Relaxed structures: Pnma LaGaO3(100) on Fd-3m Si(110)

1 cell of LaGaO3(100) on 2 of Si(110), with [001] along [001]; the film is strained by −1.2% and −1.4% in the plane and +1.1% along its normal. The learned potential PET-MAD placed the film on the substrate, for up to three pairs of terminations. DFT then relaxed up to 6 Å on each side of the interface, with the rest of the substrate held and the rest of the film rigid, and the same atoms of each slab alone.

The interface (14 Ga, 4 H, 14 La, 42 O and 48 Si atoms), relaxed in r2SCAN+rVV10:
122
Lattice="0 5.431 0 -7.6806 0 0 0 0 56" pbc="T T F"
H -7.673 2.223 6.676
H -3.832 2.223 6.676
H -5.749 4.58 6.676
H -1.909 4.58 6.676
Si -5.753 0.02 7.892
Si -1.913 0.02 7.892
Si -7.672 1.355 7.893
Si -3.832 1.355 7.893
Si -7.675 2.723 9.792
Si -3.835 2.723 9.792
Si -5.754 4.077 9.791
Si -1.914 4.077 9.791
Si -5.758 0.004 11.706
Si -1.918 0.004 11.706
Si -7.677 1.359 11.705
Si -3.836 1.359 11.705
Si -3.84 2.716 13.619
Si 0 2.716 13.619
Si -5.76 4.073 13.619
Si -1.92 4.073 13.619
Si -5.76 0 15.54
Si -1.92 0 15.54
Si -3.84 1.358 15.54
Si 0 1.358 15.54
Si -3.84 2.716 17.46
Si 0 2.716 17.46
Si -5.76 4.073 17.46
Si -1.92 4.073 17.46
Si -5.76 0 19.38
Si -1.92 0 19.38
Si -3.84 1.358 19.38
Si 0 1.358 19.38
Si -3.84 2.716 21.3
Si 0 2.716 21.3
Si -5.76 4.073 21.3
Si -1.92 4.073 21.3
Si -5.76 0 23.22
Si -1.92 0 23.22
Si -3.84 1.358 23.22
Si 0 1.358 23.22
Si -7.68 2.708 25.144
Si -3.839 2.728 25.129
Si -5.767 4.074 25.148
Si -1.911 4.074 25.148
Si -3.84 1.361 27.027
Si -5.754 0.012 27.071
Si -1.925 0.012 27.071
Si -7.679 1.37 27.081
Si -5.698 4.001 28.924
Si -1.983 4.001 28.924
Si -3.84 2.532 29.043
Si -0.001 2.678 29.042
O -5.628 4.87 30.448
O -2.054 4.87 30.448
La 0 0.648 31.458
La -3.841 0.718 31.74
Ga -5.731 3.474 31.782
Ga -1.951 3.475 31.782
O -0.001 3.734 31.915
O -3.841 3.171 31.999
O -5.993 1.821 32.714
O -1.689 1.821 32.714
O -5.572 4.655 33.289
O -2.111 4.655 33.289
La -0.001 3.496 34.345
Ga -5.758 0.774 34.43
Ga -1.924 0.774 34.427
O -3.84 1.099 34.377
O -0.001 0.49 34.526
La -3.842 3.522 34.588
O -5.998 2.302 35.632
O -1.687 2.301 35.636
O -5.516 5.02 36.001
O -2.16 5.017 36.002
La -0.005 0.817 37.073
O -3.847 3.147 37.153
Ga -5.759 3.497 37.209
Ga -1.92 3.498 37.21
La -3.835 0.746 37.345
O -7.673 3.844 37.263
O -6.026 1.99 38.445
O -1.657 1.999 38.445
O -5.497 4.716 38.748
O -2.189 4.706 38.748
O -3.833 1.129 39.93
La -7.675 3.46 39.85
O -0.007 0.431 40.037
Ga -5.761 0.782 39.985
Ga -1.919 0.782 39.985
La -3.845 3.535 40.122
O -6.023 2.276 41.223
O -1.648 2.287 41.225
O -5.49 5.003 41.522
O -2.182 4.993 41.524
La -0.005 0.817 42.626
O -3.847 3.147 42.706
Ga -5.759 3.497 42.762
Ga -1.92 3.498 42.763
O -7.673 3.844 42.816
La -3.835 0.746 42.898
O -6.026 1.99 43.998
O -1.657 1.999 43.998
O -5.48 4.721 44.303
O -2.193 4.726 44.298
La -7.678 3.482 45.351
O 0 0.446 45.556
Ga -5.771 0.778 45.554
Ga -1.908 0.778 45.557
O -3.839 1.104 45.573
La -3.84 3.585 45.732
O -6.002 2.345 46.669
O -1.671 2.346 46.667
O -5.561 4.998 47.163
O -2.118 4.999 47.161
La 0 0.828 48.224
Ga -5.827 3.351 48.278
O -3.84 3.401 48.342
Ga -1.852 3.35 48.277
La -3.841 0.893 48.461
O 0 3.881 48.509
O -5.832 1.763 49.314
O -1.849 1.76 49.311

The strained slab of Pnma LaGaO3(100) alone (14 Ga, 14 La and 42 O atoms), relaxed in r2SCAN+rVV10:
70
Lattice="0 5.431 0 -7.6806 0 0 0 0 32" pbc="T T F"
O -5.696 5.279 6.691
O -1.989 5.28 6.691
La -0.002 0.765 7.495
O -3.842 3.182 7.498
O -0.003 3.618 7.632
Ga -5.702 3.694 7.713
Ga -1.983 3.695 7.714
La -3.843 0.797 7.768
O -5.949 2.042 8.806
O -1.735 2.042 8.808
O -5.522 4.694 9.329
O -2.165 4.693 9.33
La -0.002 3.474 10.254
O -0.003 0.51 10.397
Ga -5.755 0.831 10.436
Ga -1.929 0.831 10.433
O -3.842 1.158 10.426
La -3.844 3.548 10.632
O -6.037 2.333 11.655
O -1.651 2.332 11.659
O -5.519 5.067 12.013
O -2.16 5.064 12.014
La -0.006 0.861 13.08
O -3.849 3.191 13.16
Ga -5.761 3.541 13.217
Ga -1.922 3.542 13.217
O -7.674 3.888 13.271
La -3.837 0.79 13.352
O -6.028 2.034 14.453
O -1.658 2.043 14.452
O -2.19 4.75 14.755
O -5.499 4.76 14.755
O -3.834 1.173 15.938
La -7.676 3.504 15.857
O -0.009 0.475 16.044
Ga -5.762 0.826 15.993
Ga -1.921 0.826 15.992
La -3.847 3.579 16.129
O -6.024 2.321 17.231
O -1.65 2.331 17.232
O -5.492 5.047 17.53
O -2.183 5.037 17.531
La -0.006 0.861 18.633
O -3.849 3.191 18.713
Ga -5.761 3.541 18.77
Ga -1.922 3.542 18.77
O -7.674 3.888 18.824
La -3.837 0.79 18.905
O -6.028 2.034 20.006
O -1.658 2.043 20.005
O -5.482 4.765 20.31
O -2.195 4.77 20.305
La -7.679 3.526 21.358
O -0.002 0.49 21.564
Ga -5.773 0.822 21.561
Ga -1.909 0.822 21.564
O -3.84 1.148 21.581
La -3.841 3.629 21.739
O -6.004 2.389 22.676
O -1.672 2.39 22.674
O -5.563 5.042 23.17
O -2.119 5.043 23.169
La -0.001 0.872 24.231
Ga -5.828 3.395 24.285
O -3.841 3.445 24.349
Ga -1.853 3.394 24.284
La -3.842 0.937 24.468
O -0.001 3.925 24.517
O -5.833 1.807 25.322
O -1.851 1.804 25.319

The interface (14 Ga, 4 H, 14 La, 42 O and 48 Si atoms), relaxed in r2SCAN+rVV10:
122
Lattice="0 5.431 0 -7.6806 0 0 0 0 56" pbc="T T F"
H -7.673 2.223 6.713
H -3.832 2.223 6.713
H -5.749 4.58 6.713
H -1.909 4.58 6.713
Si -5.753 0.02 7.929
Si -1.913 0.02 7.929
Si -7.672 1.355 7.93
Si -3.832 1.355 7.93
Si -7.675 2.723 9.829
Si -3.835 2.723 9.829
Si -5.754 4.077 9.828
Si -1.914 4.077 9.828
Si -5.758 0.004 11.743
Si -1.918 0.004 11.743
Si -7.677 1.359 11.742
Si -3.836 1.359 11.742
Si -3.84 2.716 13.656
Si 0 2.716 13.656
Si -5.76 4.073 13.656
Si -1.92 4.073 13.656
Si -5.76 0 15.576
Si -1.92 0 15.576
Si -3.84 1.358 15.576
Si 0 1.358 15.576
Si -3.84 2.716 17.497
Si 0 2.716 17.497
Si -5.76 4.073 17.497
Si -1.92 4.073 17.497
Si -5.76 0 19.417
Si -1.92 0 19.417
Si -3.84 1.358 19.417
Si 0 1.358 19.417
Si -3.84 2.716 21.337
Si 0 2.716 21.337
Si -5.76 4.073 21.337
Si -1.92 4.073 21.337
Si -5.76 0 23.257
Si -1.92 0 23.257
Si -3.84 1.358 23.257
Si 0 1.358 23.257
Si -7.68 2.704 25.186
Si -3.852 2.743 25.151
Si -5.779 4.092 25.215
Si -1.912 4.064 25.166
Si -3.823 1.348 27.023
Si -5.77 0.054 27.14
Si -0.023 1.383 27.133
Si -1.927 5.424 27.076
Si -3.961 2.676 28.916
Si -1.899 4.049 28.974
Si -5.757 4.088 29.043
Si -0.024 2.685 29.086
O -4.5 1.711 30.202
O -1.575 5.034 30.337
La -6.729 0.954 31.488
Ga -4.951 3.714 31.531
Ga -1.161 3.703 31.715
La -2.98 0.966 31.797
O -3.053 3.365 31.883
O -7 4.107 31.901
O -0.857 2.055 32.709
O -5.297 2.331 32.876
O -4.765 5.106 32.951
O -1.414 4.867 33.273
O -3.08 1.355 34.345
La -6.918 3.714 34.28
Ga -5.004 1.041 34.368
Ga -1.15 0.996 34.394
O -6.913 0.687 34.451
La -3.133 3.755 34.487
O -5.265 2.476 35.65
O -0.928 2.54 35.574
O -4.756 5.182 35.842
O -1.417 5.264 35.961
La -6.941 1.048 37.009
O -3.103 3.378 37.089
Ga -5.015 3.728 37.146
Ga -1.176 3.729 37.146
O -6.929 4.075 37.2
La -3.091 0.977 37.281
O -5.283 2.221 38.382
O -0.913 2.23 38.381
O -4.753 4.947 38.684
O -1.445 4.936 38.684
La -6.931 3.691 39.786
Ga -5.017 1.013 39.922
Ga -1.175 1.013 39.921
O -3.089 1.36 39.866
O -6.944 0.662 39.973
La -3.101 3.766 40.058
O -5.279 2.507 41.16
O -0.904 2.518 41.161
O -4.746 5.234 41.459
O -1.438 5.224 41.46
La -6.941 1.048 42.562
O -3.103 3.378 42.642
Ga -5.015 3.728 42.699
Ga -1.176 3.729 42.699
La -3.091 0.977 42.834
O -6.929 4.075 42.753
O -5.283 2.221 43.935
O -0.913 2.23 43.934
O -4.745 4.992 44.121
O -1.434 4.935 44.256
La -6.888 3.694 45.393
O -6.973 0.676 45.527
Ga -5.051 0.998 45.458
Ga -1.178 1.008 45.466
O -3.109 1.301 45.459
La -3.103 3.751 45.557
O -1.017 2.576 46.569
O -4.847 4.97 46.665
O -5.227 2.311 46.94
O -1.409 5.207 47.172
La -7.005 1.023 48.201
Ga -1.198 3.532 48.209
La -3.191 1.087 48.253
O -3.213 3.542 48.334
O -6.968 3.895 48.31
Ga -5.066 4.019 48.26
O -1.17 1.959 49.235
O -5.038 0.2 49.285

The strained slab of Pnma LaGaO3(100) alone (14 Ga, 14 La and 42 O atoms), relaxed in r2SCAN+rVV10:
70
Lattice="0 5.431 0 -7.6806 0 0 0 0 32" pbc="T T F"
O -1.182 0.119 6.697
O -5.017 1.953 6.654
O -3.056 3.626 7.615
O -6.868 3.939 7.641
La -6.866 1.022 7.655
La -3.038 1.076 7.684
Ga -4.976 3.544 7.686
Ga -1.16 3.979 7.728
O -0.994 2.276 8.75
O -4.835 5.239 8.856
O -5.139 2.588 9.294
O -1.332 4.907 9.383
O -6.935 0.787 10.412
Ga -4.996 1.07 10.438
Ga -1.185 1.067 10.445
O -3.078 1.349 10.407
La -6.917 3.772 10.393
La -3.129 3.777 10.51
O -0.943 2.595 11.634
O -5.303 2.407 11.844
O -4.804 5.127 11.816
O -1.412 5.323 12.045
La -6.966 1.082 13.081
O -3.128 3.411 13.161
Ga -5.04 3.762 13.217
Ga -1.2 3.763 13.217
O -6.953 4.109 13.271
La -3.115 1.011 13.353
O -5.307 2.255 14.453
O -0.937 2.264 14.452
O -4.778 4.981 14.755
O -1.469 4.97 14.755
O -3.113 1.393 15.938
La -6.955 3.725 15.858
O -6.969 0.696 16.045
Ga -5.041 1.047 15.993
Ga -1.2 1.047 15.993
La -3.126 3.8 16.13
O -5.303 2.541 17.231
O -0.929 2.552 17.232
O -4.771 5.268 17.53
O -1.462 5.257 17.532
La -6.966 1.082 18.634
O -3.128 3.411 18.714
Ga -5.04 3.762 18.77
Ga -1.2 3.763 18.77
O -6.953 4.109 18.824
La -3.115 1.011 18.906
O -5.307 2.255 20.006
O -0.937 2.264 20.005
O -4.769 5.026 20.192
O -1.458 4.968 20.328
Ga -5.075 1.032 21.529
Ga -1.203 1.042 21.537
O -3.134 1.335 21.53
La -6.912 3.728 21.465
O -6.998 0.71 21.599
La -3.127 3.785 21.629
O -1.041 2.61 22.64
O -4.871 5.003 22.736
O -5.251 2.345 23.011
O -1.433 5.241 23.244
La -7.029 1.057 24.272
La -3.215 1.121 24.325
Ga -1.223 3.566 24.28
Ga -5.09 4.053 24.331
O -3.237 3.576 24.405
O -6.993 3.929 24.382
O -1.194 1.993 25.306
O -5.062 0.234 25.356
